Relaxed structures from a DFT study of gaseous NiCl2(py); name: dichloro(pyridine)nickel

They can include metastable forms and fragments. An ion may have rearranged or come apart. Learned potentials proposed many of the starting structures.

The neutral form of NiCl2(py) (5 C, 2 Cl, 5 H, 1 N and 1 Ni atoms, triplet), relaxed in ωB97X-D3(BJ):
14
pbc="F F F"
Ni 0.286 2.317 -1.466
Cl 2.019 3.262 -0.62
Cl -1.325 2.248 -2.882
C 0.94 0.331 0.594
C 0.831 -0.829 1.354
C -0.212 -1.715 1.084
C -1.109 -1.407 0.062
C -0.932 -0.228 -0.653
N 0.074 0.62 -0.388
H 1.733 1.062 0.757
H 1.558 -1.026 2.145
H -0.323 -2.635 1.664
H -1.94 -2.069 -0.186
H -1.599 0.068 -1.465

The cation of NiCl2(py) (5 C, 2 Cl, 5 H, 1 N and 1 Ni atoms, charge +1, doublet), relaxed in ωB97X-D3(BJ):
14
pbc="F F F"
Ni 0.03 1.989 -1.61
Cl 1.652 3.381 -1.062
Cl -0.021 3.597 -3.046
C 0.823 0.297 0.559
C 0.786 -0.795 1.414
C -0.207 -1.759 1.235
C -1.135 -1.597 0.203
C -1.036 -0.481 -0.613
N -0.073 0.447 -0.436
H 1.579 1.078 0.658
H 1.531 -0.883 2.208
H -0.259 -2.629 1.894
H -1.929 -2.326 0.029
H -1.741 -0.318 -1.432

The anion of NiCl2(py) (5 C, 2 Cl, 5 H, 1 N and 1 Ni atoms, charge -1, doublet), relaxed in ωB97X-D3(BJ):
14
pbc="F F F"
Ni 0.315 2.335 -1.451
Cl 2.151 3.27 -0.529
Cl -1.399 2.267 -2.919
C 0.933 0.318 0.603
C 0.812 -0.849 1.357
C -0.232 -1.73 1.073
C -1.116 -1.405 0.043
C -0.922 -0.216 -0.661
N 0.082 0.624 -0.384
H 1.726 1.054 0.767
H 1.532 -1.057 2.153
H -0.355 -2.655 1.645
H -1.951 -2.06 -0.219
H -1.575 0.104 -1.479

The neutral form of NiCl(py) (5 C, 1 Cl, 5 H, 1 N and 1 Ni atoms, doublet), relaxed in ωB97X-D3(BJ):
13
pbc="F F F"
Ni -2.004 1.762 -0.913
Cl -3.546 3.088 -1.482
C 0.535 1.028 0.186
C 1.586 0.19 0.541
C 1.383 -1.189 0.513
C 0.133 -1.677 0.131
C -0.863 -0.769 -0.209
N -0.666 0.559 -0.186
H 0.643 2.115 0.201
H 2.546 0.619 0.837
H 2.188 -1.876 0.789
H -0.074 -2.748 0.097
H -1.86 -1.102 -0.506

The cation of NiCl(py) (5 C, 1 Cl, 5 H, 1 N and 1 Ni atoms, charge +1, triplet), relaxed in ωB97X-D3(BJ):
13
pbc="F F F"
Ni -1.974 1.761 -0.959
Cl -3.55 3.034 -1.229
C 0.575 1.037 0.098
C 1.573 0.198 0.566
C 1.335 -1.178 0.593
C 0.105 -1.67 0.149
C -0.846 -0.771 -0.307
N -0.613 0.559 -0.332
H 0.715 2.121 0.061
H 2.52 0.621 0.906
H 2.104 -1.864 0.96
H -0.119 -2.738 0.155
H -1.824 -1.109 -0.66

The anion of NiCl(py) (5 C, 1 Cl, 5 H, 1 N and 1 Ni atoms, charge -1, singlet), relaxed in ωB97X-D3(BJ):
13
pbc="F F F"
Ni -2.025 1.768 -0.804
Cl -3.581 3.119 -1.413
C 0.566 1.033 0.161
C 1.575 0.193 0.562
C 1.397 -1.22 0.556
C 0.123 -1.674 0.111
C -0.848 -0.784 -0.278
N -0.682 0.598 -0.275
H 0.703 2.118 0.167
H 2.523 0.636 0.888
H 2.184 -1.908 0.871
H -0.107 -2.745 0.07
H -1.826 -1.134 -0.617
